Relaxed structures: In0.375Ga0.625As/In0.6875Al0.3125P on In0.25Ga0.75As(001)

Each layer is strained to the substrate's lattice, and an alloy is one quasirandom cell.

A superlattice of the two layers (Al6As24Ga15In27P24), relaxed in r2SCAN:
96
Lattice="8.1459 0 0 0 8.1459 0 0 0 34.8161" pbc="T T T"
Ga 0.006 4.112 0.673
Ga 4.068 4.101 0.714
In 0.006 8.12 0.78
Ga 4.067 8.103 0.752
As 2.031 4.158 2.088
As 6.116 4.161 2.077
As 2.152 8.052 2.241
As 5.995 8.05 2.229
In 6.07 2.08 3.642
Ga 2.072 6.057 3.636
Ga 6.075 6.058 3.63
In 2.076 2.08 3.653
As 8.145 6.098 4.973
As 4.075 5.993 5.095
As 8.143 2.026 5.163
As 4.076 2.139 5.284
In -0.001 4.113 6.666
Ga 4.074 4.111 6.675
In -0.001 8.087 6.672
In 4.074 8.095 6.673
As 2.139 4.093 8.16
As 6.007 4.093 8.161
As 2.036 8.138 8.285
As 6.11 8.138 8.287
Ga 2.071 2.084 9.597
Ga 6.076 2.084 9.598
Ga 2.07 6.074 9.594
Ga 6.076 6.074 9.595
As 0 2.169 10.945
As 0 5.991 10.901
As 4.073 6.103 11.006
As 4.073 2.048 11.052
Ga -0.001 4.113 12.443
Ga 4.074 4.108 12.428
In -0.001 8.128 12.366
Ga 4.074 8.117 12.405
As 2.052 4.165 13.828
As 6.094 4.164 13.832
As 2.125 8.062 13.85
As 6.022 8.063 13.854
In 2.081 2.037 15.335
In 6.065 2.037 15.344
Ga 2.074 6.119 15.317
Ga 6.072 6.119 15.32
As 0.002 6.129 16.656
As 4.071 6.198 16.778
As 0.004 2.026 16.851
As 4.068 1.942 16.978
In 0.006 4.128 18.327
In 4.068 4.121 18.36
In 0.005 8.097 18.381
Al 4.069 8.1 18.367
P 2.029 4.094 19.833
P 6.119 4.083 19.812
P 2.154 8.113 19.78
P 5.993 8.123 19.761
In 2.074 2.031 21.291
In 6.073 2.031 21.284
In 2.077 6.106 21.339
In 6.074 6.106 21.293
P 8.143 2.024 22.746
P 8.127 6.119 22.742
P 4.076 2.138 22.863
P 4.099 6.002 22.859
Al 4.092 4.083 24.246
In 8.12 4.082 24.242
In 4.096 8.134 24.232
In 8.118 8.135 24.238
P 2.146 4.173 25.61
P 5.993 4.069 25.703
P 2.035 8.044 25.673
P 6.106 0.002 25.768
In 2.073 2.042 27.008
Al 6.074 2.036 27.012
Al 2.069 6.106 27.004
Al 6.077 6.108 27.008
P 0 6.085 28.226
P 8.043 2.056 28.309
P 4.074 6.213 28.342
P 4.178 1.932 28.427
In 4.093 4.089 29.762
In 8.124 4.089 29.793
Al 4.093 8.13 29.789
In 8.126 8.126 29.754
P 2.131 0.011 31.145
P 2.052 4.058 31.23
P 6.014 8.137 31.191
P 6.091 4.076 31.279
In 2.073 2.02 32.723
In 6.074 2.019 32.738
In 2.073 6.123 32.67
In 6.075 6.124 32.723
P 0.015 6.049 34.135
P 0.005 2.107 34.201
P 4.059 6.118 34.241
P 4.069 2.017 34.308
